Relaxed point defects in NaBi3O4Br2 (Cmcm)

Each is one defect in a periodic cell, named by the atoms that it adds and removes. Nearby atoms may have rearranged, and its site needn't be the most stable one. Unless it was free, the lattice is the bulk crystal's, which may come from another functional.

Bi in place of one Br atom (Bi19Br11Na6O24, charge -1, atomic moments summing to 0.7 μB), loosely relaxed in r2SCAN:
60
Lattice="-8.371 -6.3583 0 8.371 -6.3583 0 0 0 11.109" pbc="T T T"
Br -0.004 -6.353 0.001
Bi -0.013 -2.039 0.035
Bi -0.009 -10.652 0.064
O 4.111 -9.587 1.314
O -1.451 -9.515 1.338
O 1.443 -9.527 1.338
O -1.365 -3.268 1.334
O 1.346 -3.25 1.341
O 4.252 -3.232 1.313
Na -5.535 -8.431 2.773
Na 5.533 -8.43 2.77
Na -0.001 -8.284 2.772
Br -2.834 -6.382 2.777
Br 2.827 -6.382 2.767
Bi -5.643 -4.296 2.776
Bi -0.002 -4.329 2.771
Bi 5.639 -4.295 2.769
Bi -0.002 -0.008 2.774
O -4.113 -9.587 4.231
O 4.116 -9.588 4.231
O -1.446 -9.526 4.207
O 1.447 -9.516 4.206
O -1.351 -3.252 4.203
O 1.361 -3.267 4.208
Bi 0.004 -10.654 5.48
Br 0.001 -6.356 5.542
Bi -2.798 -4.307 5.546
Bi 2.807 -4.315 5.545
Bi 0.008 -2.038 5.507
Bi -2.79 -8.41 5.597
Bi 2.793 -8.404 5.595
Br 5.597 -6.361 5.558
Br -5.574 -6.334 5.602
O -1.35 -9.478 6.903
O 1.354 -9.47 6.899
O 4.226 -9.503 6.904
O -1.478 -3.156 6.895
O 1.486 -3.161 6.895
O 4.151 -3.152 6.907
Br -0.003 -12.668 8.328
Bi -5.594 -8.422 8.326
Bi -0.004 -8.399 8.326
Bi 5.588 -8.423 8.327
Br -2.786 -6.322 8.331
Br 2.78 -6.324 8.329
Na -5.609 -4.374 8.316
Na 5.6 -4.378 8.335
Na -0.002 -4.337 8.321
O 4.215 -9.511 9.746
O 4.14 -3.145 9.748
O -1.362 -9.472 9.752
O 1.344 -9.475 9.751
O -1.49 -3.165 9.755
O 1.471 -3.158 9.755
Bi -2.799 -8.405 11.058
Bi 2.786 -8.412 11.057
Br -5.602 -6.361 11.094
Br 5.567 -6.335 11.052
Bi -2.812 -4.316 11.107
Bi 2.792 -4.306 11.106

Bi in place of one Br atom (Bi19Br11Na6O24, charge -3, atomic moments summing to 0.7 μB), relaxed in r2SCAN:
60
Lattice="-8.371 -6.3583 0 8.371 -6.3583 0 0 0 11.109" pbc="T T T"
Br -0.003 -6.369 0.024
Bi -2.805 -4.291 0.001
Bi -0.004 -10.715 0.072
Bi -0.004 -1.987 0.073
O -1.452 -9.558 1.334
O 1.448 -9.563 1.325
O 4.147 -9.561 1.284
O -1.354 -3.235 1.345
O 1.353 -3.231 1.348
O 4.22 -3.215 1.277
Na -5.54 -8.4 2.767
Na 5.535 -8.396 2.77
Na -0.001 -8.346 2.775
Br -2.806 -6.4 2.775
Br 2.803 -6.4 2.773
Bi -5.695 -4.374 2.77
Bi 5.69 -4.372 2.774
Bi -0.003 -4.303 2.772
Bi -0.002 -0.001 2.779
O -1.452 -9.563 4.22
O 1.449 -9.561 4.212
O -1.358 -3.228 4.193
O 1.349 -3.233 4.198
O -4.15 -9.561 4.258
O -4.223 -3.212 4.266
Bi -0.002 -10.716 5.472
Br -0.001 -6.373 5.518
Bi -2.798 -4.291 5.543
Bi 2.8 -4.29 5.541
Bi -0.001 -1.986 5.471
Bi -2.794 -8.429 5.596
Bi 2.793 -8.432 5.594
Br -5.538 -6.304 5.666
Br 5.531 -6.301 5.669
O -1.362 -9.506 6.906
O 1.362 -9.508 6.909
O -4.149 -3.153 6.929
O 4.149 -3.154 6.929
O -1.478 -3.114 6.889
O 1.479 -3.113 6.887
Br -0.002 -12.712 8.328
Bi -5.585 -8.406 8.327
Bi -0.002 -8.45 8.327
Bi 5.578 -8.408 8.326
Br -2.717 -6.322 8.326
Br 2.71 -6.322 8.329
Na -5.6 -4.394 8.325
Na 5.592 -4.388 8.326
Na -0.002 -4.279 8.321
O -1.368 -9.505 9.744
O 1.358 -9.505 9.747
O -4.156 -3.156 9.724
O 4.143 -3.149 9.725
O -1.484 -3.115 9.763
O 1.471 -3.116 9.76
Br -5.535 -6.303 10.986
Br 5.531 -6.302 10.985
Bi -2.797 -8.43 11.061
Bi 2.79 -8.429 11.058
Bi 2.793 -4.291 11.107

Bi in place of one Na atom (Bi19Br12Na5O24, charge +2), relaxed in r2SCAN:
60
Lattice="-8.371 -6.3583 0 8.371 -6.3583 0 0 0 11.109" pbc="T T T"
Br -0.002 -6.42 0.001
Br -5.583 -6.318 0.006
Br 5.579 -6.32 0.006
Bi -2.774 -4.294 0.005
Bi 2.769 -4.292 0.005
O -4.093 -9.603 1.323
O 4.089 -9.605 1.325
O -1.347 -3.215 1.343
O 1.343 -3.211 1.344
O -1.376 -9.526 1.413
O 1.373 -9.532 1.418
Br -0.001 -12.688 2.777
Bi -0.002 -8.355 2.776
Na 5.555 -8.354 2.776
Na -5.567 -8.345 2.774
Br -2.832 -6.392 2.776
Br 2.831 -6.392 2.778
Bi -5.533 -4.356 2.776
Bi 5.526 -4.355 2.776
Bi -0.002 -4.292 2.776
O -1.377 -9.532 4.135
O 1.372 -9.527 4.14
O -4.094 -9.601 4.226
O 4.088 -9.605 4.23
O -1.347 -3.212 4.209
O 1.342 -3.212 4.209
Br -5.584 -6.32 5.547
Br 5.58 -6.317 5.547
Bi -2.774 -4.292 5.548
Bi 2.769 -4.291 5.547
Bi -0.003 -10.709 5.599
Bi -2.834 -8.4 5.622
Bi 2.827 -8.404 5.626
Br 0 -6.418 5.553
Bi -0.003 -2.052 5.566
O -4.269 -9.472 6.907
O -1.358 -9.52 6.875
O 1.352 -9.527 6.882
O 4.265 -9.473 6.91
O -1.44 -3.132 6.9
O 1.436 -3.13 6.9
Br 0 -12.614 8.332
Bi -5.626 -8.377 8.331
Bi -0.003 -8.426 8.331
Bi 5.622 -8.379 8.332
Br -2.749 -6.401 8.331
Br 2.748 -6.401 8.33
Na -5.555 -4.387 8.332
Na 0 -4.37 8.331
Na 5.546 -4.391 8.323
O -1.36 -9.53 9.778
O 1.352 -9.52 9.787
O 4.264 -9.475 9.754
O -1.439 -3.132 9.762
O 1.436 -3.132 9.762
O 4.102 -3.116 9.752
Bi -2.832 -8.404 11.035
Bi 2.831 -8.402 11.038
Bi -0.004 -10.71 11.063
Bi -0.003 -2.052 11.097

Bi in place of one Na atom (Bi19Br12Na5O24, charge +1, atomic moments summing to 0.7 μB), relaxed in r2SCAN:
60
Lattice="-8.371 -6.3583 0 8.371 -6.3583 0 0 0 11.109" pbc="T T T"
Br -5.626 -6.309 0.007
Br 5.627 -6.306 0.006
Bi -2.78 -4.312 0.001
Bi 2.775 -4.308 0.004
O -4.261 -3.241 1.331
O -1.352 -3.242 1.332
O 1.349 -3.237 1.337
O 4.262 -3.242 1.331
O -1.389 -9.501 1.404
O 1.385 -9.499 1.403
Br -0.002 -12.712 2.776
Na 5.584 -8.351 2.772
Na -5.587 -8.349 2.778
Bi -0.003 -8.326 2.776
Br -2.891 -6.392 2.777
Br 2.885 -6.388 2.775
Bi -5.529 -4.332 2.774
Bi -0.002 -4.322 2.776
Bi 5.524 -4.333 2.779
O -1.39 -9.499 4.15
O 1.385 -9.5 4.149
O -4.266 -3.24 4.221
O -1.353 -3.238 4.216
O 1.348 -3.24 4.221
O 4.256 -3.24 4.221
Br -5.632 -6.305 5.548
Br 5.622 -6.306 5.548
Bi -2.781 -4.308 5.548
Bi -0.001 -10.687 5.591
Bi -2.841 -8.398 5.628
Bi 2.835 -8.393 5.625
Br -0.005 -6.4 5.588
Bi 2.775 -4.311 5.551
Bi -0.002 -2.075 5.564
O -1.363 -9.515 6.878
O 1.361 -9.512 6.876
O -1.436 -3.152 6.905
O -4.1 -3.116 6.912
O 1.43 -3.149 6.905
O 4.098 -3.125 6.918
Br -0.003 -12.621 8.332
Bi -5.631 -8.391 8.331
Bi -0.003 -8.426 8.331
Bi 5.626 -8.391 8.331
Br -2.806 -6.399 8.333
Br 2.801 -6.396 8.329
Na -5.564 -4.383 8.326
Na -0.001 -4.387 8.33
Na 5.557 -4.385 8.334
O -4.103 -3.126 9.744
O 4.095 -3.117 9.75
O -1.366 -9.514 9.785
O 1.358 -9.515 9.784
O -1.435 -3.15 9.757
O 1.431 -3.151 9.757
Bi -2.84 -8.395 11.037
Bi 2.836 -8.398 11.033
Bi -0.004 -10.688 11.071
Br 0.001 -6.398 11.072
Bi -0.003 -2.076 11.098

One Na vacancy (Bi48Br32Na15O64, charge -1), relaxed in r2SCAN:
159
Lattice="11.1613 0 -11.109 11.1613 0 11.109 0 -12.7165 -11.109" pbc="T T T"
O 9.661 -9.644 -17.968
O 12.662 -9.644 -17.967
Bi 11.161 -10.648 -16.706
Br 11.161 -6.275 -16.546
O 9.829 -9.477 -15.315
O 12.496 -9.477 -15.314
Br 5.581 -12.698 -13.888
Br 16.74 -12.698 -13.888
Na 8.373 -10.714 -13.898
Na 13.951 -10.714 -13.898
Bi 11.162 -8.391 -13.899
Na 11.162 -4.37 -13.902
O 6.918 -9.491 -12.453
O 9.821 -9.496 -12.455
O 12.501 -9.496 -12.453
O 15.405 -9.491 -12.454
O 4.235 -9.483 -12.447
O 18.087 -9.483 -12.447
Br 8.379 -12.714 -11.108
Br 13.944 -12.714 -11.108
Bi 11.161 -10.652 -11.091
Bi 5.569 -10.637 -11.079
Bi 16.752 -10.637 -11.079
Bi 8.376 -8.415 -11.139
Bi 13.949 -8.415 -11.139
Br 11.162 -6.35 -11.104
Br 5.595 -6.349 -11.11
Br 16.728 -6.348 -11.111
Bi 8.366 -4.289 -11.087
Bi 13.955 -4.289 -11.087
Bi 11.162 -2.055 -11.141
O 1.5 -9.646 -9.808
O 4.151 -9.552 -9.754
O 7.041 -9.57 -9.767
O 9.715 -9.571 -9.766
O 12.609 -9.572 -9.767
O 15.284 -9.57 -9.766
O 18.174 -9.553 -9.756
O 20.824 -9.646 -9.808
O 9.822 -3.207 -9.768
O 12.501 -3.207 -9.767
Bi 2.788 -10.67 -8.333
Bi 8.375 -10.664 -8.334
Bi 13.947 -10.664 -8.334
Bi 19.535 -10.67 -8.333
Na 5.597 -8.327 -8.333
Na 11.162 -8.333 -8.34
Na 16.727 -8.327 -8.334
Br 8.382 -6.361 -8.333
Br 13.943 -6.361 -8.332
Br 2.852 -6.292 -8.332
Bi 5.571 -4.309 -8.332
Bi 11.161 -4.296 -8.331
Bi 16.75 -4.309 -8.332
Na 8.368 -1.974 -8.338
Na 13.955 -1.974 -8.338
Br 11.164 -0.014 -8.331
O 4.15 -9.553 -6.911
O 7.04 -9.57 -6.9
O 9.715 -9.568 -6.903
O 12.607 -9.568 -6.903
O 15.282 -9.57 -6.9
O 18.172 -9.552 -6.911
O 4.24 -3.216 -6.895
O 6.92 -3.207 -6.897
O 9.821 -3.204 -6.897
O 12.5 -3.204 -6.897
O 15.401 -3.206 -6.898
O 18.081 -3.217 -6.895
Br 8.38 -12.713 -5.558
Br 13.943 -12.713 -5.557
Bi 5.57 -10.637 -5.588
Bi 11.161 -10.649 -5.58
Bi 16.753 -10.636 -5.588
Bi 2.772 -8.417 -5.557
Bi 19.553 -8.417 -5.557
Br 5.596 -6.348 -5.556
Br 11.163 -6.345 -5.558
Br 16.728 -6.347 -5.555
Bi 2.79 -4.309 -5.578
Bi 8.368 -4.288 -5.58
Bi 13.954 -4.288 -5.58
Bi 19.532 -4.309 -5.579
Bi 8.375 -8.414 -5.529
Bi 13.949 -8.414 -5.529
Bi 5.58 -2.056 -5.529
Bi 11.162 -2.057 -5.52
Bi 16.744 -2.056 -5.53
Br 8.356 -0.019 -5.544
Br 13.967 -0.019 -5.545
O 4.237 -9.48 -4.22
O 6.918 -9.489 -4.214
O 9.823 -9.493 -4.216
O 12.502 -9.495 -4.216
O 15.406 -9.488 -4.214
O 18.088 -9.481 -4.22
O 4.133 -3.137 -4.209
O 7.033 -3.135 -4.21
O 9.713 -3.144 -4.203
O 12.612 -3.143 -4.204
O 15.292 -3.136 -4.21
O 18.191 -3.136 -4.21
Na 8.373 -10.713 -2.779
Na 13.951 -10.713 -2.779
Bi 5.582 -8.395 -2.778
Bi 11.163 -8.393 -2.767
Bi 16.743 -8.395 -2.778
Br 2.817 -6.346 -2.765
Br 8.345 -6.348 -2.79
Br 13.977 -6.348 -2.791
Br 19.505 -6.345 -2.766
Na 5.582 -4.37 -2.784
Na 11.162 -4.385 -2.76
Na 16.742 -4.37 -2.784
Bi 2.794 -2.042 -2.783
Bi 8.373 -2.046 -2.77
Bi 13.952 -2.046 -2.77
Bi 19.531 -2.042 -2.783
Br 11.162 0.001 -2.767
O 9.828 -9.482 -1.354
O 12.495 -9.482 -1.352
O 1.451 -3.138 -1.351
O 4.131 -3.137 -1.348
O 7.029 -3.141 -1.347
O 9.707 -3.139 -1.337
O 12.615 -3.14 -1.339
O 15.293 -3.14 -1.346
O 18.19 -3.138 -1.349
O 20.871 -3.137 -1.349
Br 11.161 -6.274 -0.118
Bi 11.161 -10.651 0.04
Bi 8.392 -8.42 -0.002
Bi 13.933 -8.42 -0.001
Bi 8.37 -4.31 0.026
Bi 13.951 -4.31 0.026
Bi 5.585 -2.058 -0.027
Bi 11.162 -2.082 -0.008
Bi 16.74 -2.057 -0.027
Br 2.807 -0.021 -0.005
Br 19.517 -0.02 -0.006
O 4.242 -3.209 1.339
O 6.922 -3.215 1.343
O 15.401 -3.216 1.342
O 18.081 -3.208 1.34
O 9.826 -3.249 1.351
O 12.498 -3.249 1.352
Br 8.311 -6.292 2.777
Bi 11.161 -4.374 2.777
Na 8.382 -2.004 2.783
Na 13.941 -2.004 2.783
Br 5.607 -0.014 2.777
Br 11.163 -0.013 2.778
Br 16.719 -0.013 2.778
O 9.825 -3.25 4.205
O 12.496 -3.251 4.206
Bi 11.162 -2.08 5.564
O 9.706 -3.135 6.893
O 12.619 -3.134 6.893
Br 11.161 0.001 8.32
